Relaxed point defects in CaMg11Pd (C2/m)

Each is one defect in a periodic cell, named by the atoms that it adds and removes. Nearby atoms may have rearranged, and its site needn't be the most stable one. Unless it was free, the lattice is the bulk crystal's, which may come from another functional.

One Ca vacancy (Ca3Mg44Pd4), relaxed in r2SCAN:
51
Lattice="11.4509 0 -0.0366 -5.5437 -7.2096 7.1898 22.5383 0 -14.4163" pbc="T T T"
Mg 25.314 -1.479 -12.842
Mg 31.08 -1.507 -12.841
Mg 22.636 -2.399 -11.855
Mg 28.378 -2.471 -11.829
Mg 26.926 0 -10.867
Pd 18.335 0 -10.838
Mg 21.172 0 -10.769
Pd 24.088 0 -10.76
Mg 25.463 -2.441 -9.857
Mg 19.749 -2.462 -9.821
Mg 17.049 -1.49 -8.835
Mg 22.761 -1.512 -8.836
Mg 24.152 -3.626 -7.263
Mg 15.551 -3.554 -7.238
Mg 18.439 -3.554 -7.215
Mg 21.288 -3.626 -7.227
Ca 14.128 0 -7.237
Ca 19.861 0 -7.216
Mg 19.77 -5.73 -5.653
Mg 14.085 -5.702 -5.614
Mg 11.228 -1.512 -5.617
Mg 16.941 -1.49 -5.618
Mg 17.093 -4.811 -4.665
Mg 11.383 -4.739 -4.602
Mg 14.241 -2.462 -4.632
Mg 19.977 -2.441 -4.633
Pd 9.901 0 -3.693
Mg 12.817 0 -3.684
Mg 7.063 0 -3.586
Pd 15.654 0 -3.615
Mg 17.062 -2.471 -2.661
Mg 8.469 -4.769 -2.63
Mg 14.205 -4.748 -2.631
Mg 11.353 -2.399 -2.598
Mg 11.505 -5.72 -1.645
Mg 17.218 -5.698 -1.646
Mg 8.676 -1.479 -1.61
Mg 14.36 -1.507 -1.649
Mg 10.007 -3.656 -0.048
Mg 12.895 -3.656 -0.025
Mg 4.293 -3.583 0
Mg 7.158 -3.583 -0.036
Ca 5.725 0 -0.018
Mg 5.684 -5.698 1.572
Mg 11.397 -5.72 1.572
Mg 2.982 -4.769 2.594
Mg 8.697 -4.748 2.558
Mg 5.809 -4.811 4.592
Mg 0.067 -4.739 4.566
Mg -2.634 -5.702 5.578
Mg 3.132 -5.73 5.579
